Relaxed structures: amorphous Sn44In36W20 oxide

A learned potential made each cell by melting and quenching, and DFT then relaxed it at 0 K.

A cell of the glass, with its volume free (In12O69Sn15W7), relaxed in r2SCAN+rVV10:
103
Lattice="11.1529 0 0 0 11.1529 0 0 0 11.1529" pbc="T T T"
In 8.764 5.93 0.052
Sn 0.991 8.02 0.175
O 6.08 1.12 0.389
Sn 3.921 9.104 0.608
Sn 2.743 4.436 0.751
O 3.386 11.117 0.846
O 7.214 4.444 0.963
Sn 5.65 5.724 0.988
O 7.205 7.16 1.073
O 9.025 0.112 1.293
W 4.579 1.177 1.38
O 0.366 1.436 1.479
O 3.743 2.74 1.517
O 5.7 9.193 1.634
O 2.352 8.542 1.68
O 0.031 7.437 1.893
O 1.151 3.989 1.968
O 3.855 5.558 2.048
O 9.501 3.326 2.241
O 9.004 5.902 2.279
W 11.148 2.758 2.626
O 8.738 8.832 2.619
O 0.1 10.071 2.64
W 9.559 10.504 2.806
Sn 7.789 4.333 2.949
O 5.033 0.7 3
O 6.158 5.905 3.059
In 6.875 8.01 3.126
W 10.261 6.824 3.33
In 1.659 8.854 3.638
O 9.823 1.071 3.66
O 2.849 10.553 3.804
O 6.433 3.258 3.936
O 11.11 5.437 3.863
Sn 4.261 6.285 3.934
O 2.399 6.949 4.09
O 0.503 2.6 4.357
O 8.776 7.049 4.62
O 5.314 7.909 4.559
O 11.019 8.127 4.601
O 8.795 10.275 4.649
W 4.021 0.282 4.835
O 8.747 4.216 4.8
O 3.776 2.036 4.889
O 5.683 10.776 5.159
O 2.049 4.46 5.518
Sn 9.683 0.764 5.679
Sn 7.154 3.36 5.829
O 7.732 1.403 5.947
O 4.233 5.784 5.865
O 0.427 11.081 5.864
O 6.909 5.728 6.019
In 1.64 6.456 6.037
O 2.073 8.646 6.024
In 9.326 8.69 5.989
Sn 0.547 3.434 6.289
In 3.697 3.626 6.327
Sn 8.912 5.686 6.324
O 3.363 10.931 6.444
O 10.9 5.33 6.484
O 7.099 8.695 6.56
Sn 7.06 10.701 6.578
Sn 5.688 7.166 6.662
O 10.192 2.262 6.815
O 5.572 3.158 7.003
W 1.3 9.937 6.997
O 2.019 2.135 7.102
O 8.994 10.561 7.172
O 8.271 4.108 7.461
O 9.314 7.27 7.48
O 11.049 9.094 7.684
O 4.484 8.343 7.793
O 1.874 6.49 8.111
O 6.115 0.185 8.203
O 0.527 3.628 8.397
O 3.433 3.812 8.453
O 5.384 5.922 8.46
O 2.111 10.331 8.512
In 4.211 10.375 8.487
In 9.487 3.079 8.774
Sn 5.383 3.965 8.941
W 2.122 2.237 9
In 3.608 6.921 9.211
In 9.547 8.595 9.238
O 3.589 1.232 9.303
In 0.517 5.45 9.364
O 0.755 1.161 9.483
O 6.859 2.77 9.48
O 9.111 1.337 9.81
O 7.906 7.398 9.819
Sn 7.176 0.808 9.86
O 9.861 4.544 10.185
O 7.915 10.066 10.162
O 10.645 7.059 10.324
O 2.629 8.569 10.257
O 5.145 9.821 10.274
O 1.959 3.242 10.545
O 10.909 9.566 10.695
O 4.606 4.563 10.824
O 1.944 6.033 10.927
Sn 6.688 8.612 10.886
In 10.623 0.422 10.956
O 4.893 7.297 11.012

A cell of the glass, with its volume free (In12O66Sn15W6), relaxed in r2SCAN+rVV10:
99
Lattice="10.9295 0 0 0 10.9295 0 0 0 10.9295" pbc="T T T"
In 3.713 5.128 0.035
Sn 6.593 5.977 0.242
In 3.92 1.726 0.437
O 4.79 7.246 0.541
O 7.586 3.977 0.597
O 2.807 3.412 0.73
O 2.191 6.229 0.907
In 9.187 7.9 0.878
O 5.359 4.884 1.44
Sn 1.124 10.404 1.369
Sn 9.369 4.717 1.517
O 5.212 9.711 1.462
Sn 6.775 10.923 1.477
O 2.762 9.105 1.645
O 8.01 6.306 1.656
O 2.319 0.976 1.824
O 5.46 1.697 1.812
O 7.905 1.657 1.786
O 10.658 6.231 1.768
O 8.215 9.567 1.782
O 10.466 3.071 1.9
O 10.864 8.865 1.859
In 1.577 2.856 2.332
Sn 6.496 3.363 2.289
O 10.582 0.442 2.531
Sn 1.552 6.319 2.748
Sn 9.278 1.952 3.214
O 8.328 3.921 3.175
O 3.701 6.55 3.217
In 4.181 8.938 3.23
Sn 9.635 9.732 3.319
O 1.386 4.515 3.642
O 3.295 2.56 3.721
O 5.495 4.174 3.863
O 5.804 7.815 3.941
O 4.762 10.912 3.928
O 8.381 0.197 4.098
O 8.997 7.995 4.086
W 5.198 5.958 4.169
O 1.284 7.436 4.265
O 10.688 2.325 4.586
W 3.692 1.178 4.732
O 7.552 2.399 4.933
O 7.004 5.998 4.898
O 10.839 9.715 4.941
O 2.216 0.292 5.092
O 10.002 5.59 5.172
O 3.535 8.669 5.301
Sn 0.395 4.105 5.413
Sn 10.623 7.646 5.389
In 7.393 8.038 5.513
In 8.042 4.334 5.564
O 4.454 5.896 5.756
In 0.263 0.655 5.859
Sn 7.622 0.726 5.971
O 4.579 1.711 6.205
O 1.603 2.741 6.397
O 6.749 9.89 6.401
O 9.248 8.098 6.726
O 9.348 0.68 6.874
O 9.651 3.597 6.878
O 1.455 5.131 6.854
O 1.223 8.001 6.941
W 2.949 8.441 6.935
O 6.35 4.124 6.993
O 6.939 7.131 7.497
O 3.931 4.221 7.74
Sn 5.43 5.814 7.663
O 3.3 10.037 7.714
O 0.732 0.051 7.784
O 6.701 1.27 7.828
O 3.944 7.238 7.81
Sn 5.197 2.645 7.878
W 2.072 3.823 7.986
O 9.843 5.808 8.24
O 2.959 2.085 8.599
Sn 8.832 7.57 8.586
In 6.622 10.175 8.6
W 9.639 4.029 8.728
O 0.529 3.247 8.816
In 9.911 0.227 8.907
Sn 2.21 0.247 9.016
O 7.887 4.12 8.996
O 8.57 9.58 8.97
O 2.198 5.168 9.364
O 9.313 2.124 9.504
O 5.376 5.457 9.643
O 5.24 9.046 9.57
O 5.3 2.614 9.887
O 10.344 7.818 10.019
O 2.597 8.343 10.01
In 7.377 2.318 10.189
O 7.692 7.33 10.225
In 0.725 6.305 10.359
O 0.691 10.91 10.394
O 6.911 0.313 10.464
O 10.136 4.751 10.522
O 3.551 10.841 10.45
W 4.051 8.822 10.902

A cell of the glass, with its volume free (In12O67Sn14W7), relaxed in r2SCAN+rVV10:
100
Lattice="11.0477 0 0 0 11.0477 0 0 0 11.0477" pbc="T T T"
O 4.759 1.064 0.014
O 10.456 9.569 0.005
O 3.143 3.79 0.26
O 10.338 6.613 0.389
O 8.498 0.385 0.586
In 10.658 0.578 0.56
O 4.037 6.628 0.794
O 8.256 8.056 0.758
W 10.903 8.174 1.038
O 1.829 1.624 1.125
O 1.615 8.115 1.112
O 6.436 10.386 1.633
O 5.357 4.625 1.809
O 8.002 5.699 1.794
O 7.171 2.414 1.898
O 3.651 10.442 1.875
Sn 2.536 3.344 2.085
O 0.688 10.661 2.133
O 9.898 1.763 2.293
Sn 7.808 0.527 2.546
O 0.574 3.789 2.544
O 6.087 7.791 2.606
W 2.303 0.205 2.718
O 10.291 8.212 2.732
Sn 4.564 6.357 2.822
Sn 7.037 4.214 2.865
In 8.114 7.636 2.922
Sn 5.219 9.559 3.015
O 3.011 4.974 3.114
O 3.613 8.155 3.053
O 2.926 1.845 3.359
W 10.355 2.976 3.542
O 8.296 9.808 3.566
O 8.833 3.923 3.839
O 5.881 0.372 3.863
O 6.158 5.626 4.103
O 2.399 10.363 4.261
O 8.261 1.264 4.417
O 6.225 3.052 4.417
O 8.986 6.625 4.484
O 1.451 7.264 4.52
O 11.01 1.834 4.784
In 10.6 7.814 4.93
In 2.021 5.321 4.978
Sn 3.058 8.407 5.026
O 4.97 9.172 5.015
O 0.02 4.376 5.085
O 3.914 6.437 5.154
W 6.21 1.502 5.302
O 10.831 9.863 5.287
Sn 8.915 10.569 5.36
O 2.372 3.345 5.657
O 4.557 1.405 5.982
In 9.356 5.263 6.061
Sn 5.627 5.749 6.068
O 8.371 8.798 6.318
O 7.021 10.93 6.277
Sn 0.583 2.827 6.522
O 2.392 9.072 6.741
O 7.453 5.088 6.806
In 6.133 9.086 6.786
O 7.065 2.137 6.918
O 10.329 6.929 6.914
Sn 0.899 10.324 6.94
O 9.628 0.521 7.002
O 1.525 1.132 7.077
O 4.984 4.08 7.054
O 1.82 5.842 7.079
Sn 3.525 2.694 7.151
O 5.701 7.214 7.339
O 10.052 3.634 7.413
Sn 9.418 8.348 8.014
O 4.892 10.28 7.989
Sn 7.98 0.635 8.124
In 6.864 3.755 8.233
O 1.961 3.436 8.283
O 11.011 9.432 8.388
O 3.778 1.567 8.785
W 1.989 5.679 8.826
O 8.135 9.704 8.877
O 3.731 5.274 9.203
O 8.276 2.33 9.283
O 8.732 7.02 9.342
O 6.519 0.428 9.528
In 10.132 3.475 9.492
O 2.068 7.343 9.481
W 4.488 10.939 9.638
O 0.573 4.984 9.712
O 5.871 3.583 10.013
O 0.172 1.817 10.054
In 2.261 2.209 10.129
O 2.822 10.315 10.059
O 6.503 6.16 10.532
O 5.162 9.299 10.502
O 8.761 4.557 10.587
Sn 4.791 5.012 10.909
W 8.248 6.263 10.946
In 3.281 8.345 10.909
In 7.294 9.673 10.85
In 6.76 1.95 10.966

A cell of the glass, with its volume free (In12O69Sn15W7), relaxed in r2SCAN+rVV10:
103
Lattice="11.1211 0 0 0 11.1211 0 0 0 11.1211" pbc="T T T"
Sn 4.86 8.442 0.038
O 1.29 7.835 0.131
O 8.263 7.832 0.345
O 8.598 10.829 0.417
O 2.082 3.114 0.463
In 10.146 1.124 0.592
O 4.651 4.13 0.619
O 6.109 9.876 0.626
O 0.204 10.361 0.853
In 8.355 3.97 0.979
O 5.605 1.402 1.115
O 10.341 3.19 1.212
O 3.385 9.431 1.236
Sn 0.955 4.275 1.746
Sn 4.231 5.728 1.676
O 5.482 7.393 1.728
In 7.827 9.382 1.788
O 8.581 5.729 2.126
O 2.367 5.756 2.314
O 7.069 3.172 2.38
O 7.425 0.376 2.667
O 10.309 0.92 2.718
O 1.872 0.191 2.812
Sn 0.223 10.033 2.806
W 6.094 1.719 2.869
O 11.059 5.589 3.041
O 1.528 8.586 3.117
Sn 3.323 9.937 3.159
O 9.426 9.597 3.263
O 1.601 3.381 3.355
O 5.295 5.492 3.389
O 4.756 0.266 3.474
O 7.019 8.999 3.692
W 9.304 5.834 3.759
Sn 5.94 7.383 3.784
In 0.772 1.701 3.949
O 4.109 8.242 3.918
O 4.907 2.696 4.014
Sn 8.904 0.529 4.106
In 1.383 6.758 4.143
O 7.842 6.719 4.518
O 7.323 1.755 4.609
O 9.065 4.3 4.591
O 10.268 7.231 4.677
O 0.114 10.739 4.752
In 3.813 1.223 5.188
O 9.962 1.995 5.245
In 4.964 4.649 5.202
In 8.71 8.635 5.238
O 2.945 10.31 5.202
O 2.867 6.102 5.618
O 5.489 6.794 5.749
O 1.782 1.363 5.798
O 8.503 10.679 5.771
Sn 8.258 2.979 5.923
In 3.561 8.134 5.928
O 1.486 8.452 5.901
O 6.569 3.926 6.347
W 1.165 10.264 6.251
O 3.82 3.499 6.522
O 5.231 0.584 6.722
O 0.963 4.429 6.707
O 7.218 8.812 6.804
In 0.244 2.586 6.961
O 10.712 9.38 7.044
O 11.039 0.54 7.269
Sn 7.163 10.806 7.307
Sn 2.664 5.041 7.423
O 9.423 3.58 7.521
O 4.638 8.867 7.473
O 7.6 1.728 7.596
In 5.378 2.553 7.626
Sn 6.024 7.398 7.645
O 2.199 10.567 7.697
O 4.609 5.921 8.131
O 7.682 6.39 8.295
In 4.133 10.699 8.445
O 1.614 6.478 8.632
W 10.385 10.507 8.617
O 8.634 10.134 8.652
O 3.961 1.663 9.034
O 1.044 2.614 8.968
Sn 8.192 3.29 9.038
O 6.166 11.067 9.124
O 6.214 3.644 9.167
O 3.179 4.094 9.246
O 0.401 9.443 9.538
O 10.369 0.884 9.653
O 9.944 7.052 9.655
O 6.314 7.841 9.702
O 3.524 9.341 9.89
W 2.437 2.365 9.985
Sn 4.897 5.016 9.964
W 0.56 6.733 10.062
W 7.959 6.674 10.123
O 8.875 4.819 10.21
O 2.132 0.643 10.526
O 8.06 2.196 10.731
Sn 6.858 0.446 10.934
O 3.954 6.615 10.9
O 0.536 5.267 11.044
O 6.723 5.615 10.968
Sn 1.883 9.813 11.002

A cell of the glass, with its volume free (In12O66Sn15W6), relaxed in r2SCAN+rVV10:
99
Lattice="10.9911 0 0 0 10.9911 0 0 0 10.9911" pbc="T T T"
O 10.744 8.481 0.054
O 2.726 10.077 0.1
Sn 4.517 3.294 0.189
O 6.698 7.545 0.177
Sn 7.853 2.045 0.601
In 1.562 3.803 0.902
O 9.586 1.116 0.979
O 5.842 1.98 0.973
Sn 9.03 4.949 1.195
In 7.023 9.424 1.201
O 5.07 4.655 1.583
In 5.623 6.596 1.668
O 3.253 2.817 1.826
O 10.776 3.965 1.902
O 0.303 10.144 1.934
O 10.109 6.522 2.033
O 1.6 7.735 1.992
In 2.478 9.979 2.112
O 7.377 0.369 2.198
O 8.189 3.275 2.182
W 10.748 8.194 2.192
O 8.996 9.056 2.195
O 7.559 5.841 2.318
O 4.603 10.52 2.387
In 9.434 0.12 2.919
Sn 5.611 1.15 2.856
O 2.069 4.984 2.857
O 6.307 8.313 2.882
Sn 3.984 4.201 3.232
O 2.193 0.734 3.257
O 4.309 6.381 3.417
O 5.514 2.925 3.777
Sn 2.398 6.996 3.793
O 2.989 8.908 3.782
Sn 0.222 4.424 3.872
In 7.734 7.071 3.981
O 10.921 8.271 3.979
O 10.726 1.201 4.123
In 7.536 3.907 4.063
In 4.969 9.338 4.27
O 9.392 4.966 4.399
O 5.831 0.291 4.73
W 1.423 1.074 4.79
O 8.248 2.133 4.879
O 6.561 5.513 4.942
O 0.977 6.017 4.887
O 8.731 10.456 4.867
O 1.218 3.085 5.023
O 3.785 4.639 5.223
O 3.176 1.634 5.524
O 8.772 7.69 5.64
O 6.065 7.969 5.597
O 1.422 10.551 5.746
O 3.152 7.353 5.794
Sn 4.893 6.228 5.86
In 10.707 7.142 6.036
W 8.506 0.807 6.051
O 4.129 9.926 6.2
Sn 4.823 0.828 6.419
In 2.826 3.455 6.626
O 9.973 1.256 6.903
O 6.927 1.312 6.991
Sn 7.481 8.262 7.009
Sn 2.499 9.038 6.965
O 4.753 2.703 7.257
O 0.644 8.387 7.434
O 8.09 10.13 7.433
O 7.706 4.078 7.556
O 1.651 2.078 7.727
O 10.305 6.078 7.806
O 2.444 5.052 7.883
O 5 6.013 7.863
Sn 6.422 2.859 8.348
O 5.131 0.285 8.386
O 7.786 6.76 8.41
O 6.091 8.734 8.427
O 3.032 7.732 8.531
O 2.693 10.464 8.466
O 10.173 3.333 8.559
W 0.264 1.952 8.829
Sn 8.946 4.943 8.803
O 10.727 0.246 9.136
Sn 6.9 10.556 9.096
W 2.971 6.072 9.272
Sn 6.022 6.953 9.375
In 10.871 7.372 9.352
O 7.348 1.493 9.628
O 5.7 4.007 9.771
W 3.776 10.876 9.864
O 3.626 1.614 10.227
O 1.476 6.34 10.198
O 0.877 2.372 10.443
O 9.611 5.914 10.437
O 2.953 4.354 10.474
O 4.409 6.494 10.468
O 8.166 9.957 10.503
O 8.355 3.782 10.634
O 5.395 10.222 10.596
In 10.208 10.436 10.938

A cell of the glass, with its volume free (In12O67Sn14W7), relaxed in r2SCAN+rVV10:
100
Lattice="10.9086 0 0 0 10.9086 0 0 0 10.9086" pbc="T T T"
In 1.468 6.957 0.228
O 6.512 3.288 0.293
O 6.374 6.394 0.27
O 3.618 6.696 0.341
O 5.504 9.157 0.374
O 9.64 2.765 0.526
O 10.262 7.552 0.5
In 1.615 10.717 0.496
In 0.775 3.425 0.677
In 5.572 0.361 0.965
W 6.625 7.972 1.123
Sn 4.666 3.803 1.345
O 4.138 1.918 1.45
O 2.609 4.201 1.407
O 1.913 8.771 1.363
O 8.027 9.144 1.368
O 8.68 5.111 1.5
O 10.481 10.334 1.518
In 9.117 1.054 1.646
O 0.891 5.887 1.948
O 7.165 0.713 2.248
Sn 9.923 6.589 2.272
In 3.658 8.379 2.426
O 1.717 0.606 2.502
O 4.423 10.451 2.526
O 5.64 7.84 2.645
O 5.605 4.714 2.739
O 7.951 7.108 2.724
O 0.417 3.673 2.843
W 2.141 4.878 3.226
O 3.282 6.219 3.156
In 0.811 9.658 3.247
Sn 3.445 1.214 3.255
Sn 7.467 5.083 3.259
O 8.23 3.278 3.522
O 9.858 1.546 3.594
O 10.778 7.84 3.624
O 3.042 3.381 3.749
O 5.266 1.771 3.996
O 9.645 5.414 4.059
O 2.656 9.005 4.121
Sn 6.669 0.345 4.209
W 10.05 3.231 4.196
O 8.342 10.15 4.371
In 7.366 8.099 4.555
O 1.269 5.434 4.809
O 6.804 6.098 4.862
O 5.822 9.515 4.882
O 0.241 10.522 5.118
O 0.675 2.668 5.215
O 3.148 0.995 5.32
Sn 10.705 6.84 5.458
O 9.143 8.063 5.698
In 3.976 8.943 5.678
In 4.852 2.597 5.848
O 9.369 3.533 5.908
Sn 1.295 1.035 6.019
O 6.887 1.153 6.035
O 4.144 4.513 6.087
Sn 9.407 10.068 6.086
O 4.391 7.056 6.305
O 6.631 3.739 6.362
Sn 5.819 5.594 6.543
O 1.419 7.597 6.505
In 2.629 5.849 6.562
Sn 8.09 2.454 6.951
O 9.528 0.94 7.198
O 10.187 5.93 7.227
O 7.003 7.242 7.192
O 2.811 9.758 7.177
O 10.688 9.297 7.468
O 7.998 9.71 7.48
O 1.387 4.44 7.596
O 4.419 2.116 7.834
O 5.425 9.745 7.816
O 1.225 0.628 7.948
W 6.807 8.649 8.274
W 1.374 9.187 8.257
W 10.765 4.749 8.49
In 4.027 0.193 8.567
O 10.248 2.999 8.561
O 5.765 5.026 8.587
O 3.206 6.042 8.644
O 7.591 2.731 8.873
Sn 10.475 1.056 9.142
O 5.329 7.601 9.138
O 1.377 7.677 9.176
Sn 5.623 2.948 9.259
O 9.052 5.202 9.38
W 4.536 6.111 9.748
O 2.657 10.036 9.67
O 0.206 9.956 9.773
O 7.794 8.479 9.85
O 5.346 1.029 9.974
O 0.714 5.064 10.149
O 8.952 0.346 10.345
O 4.297 4.174 10.32
O 0.997 1.63 10.539
Sn 8.281 4.064 10.737
Sn 9.467 9.321 10.865
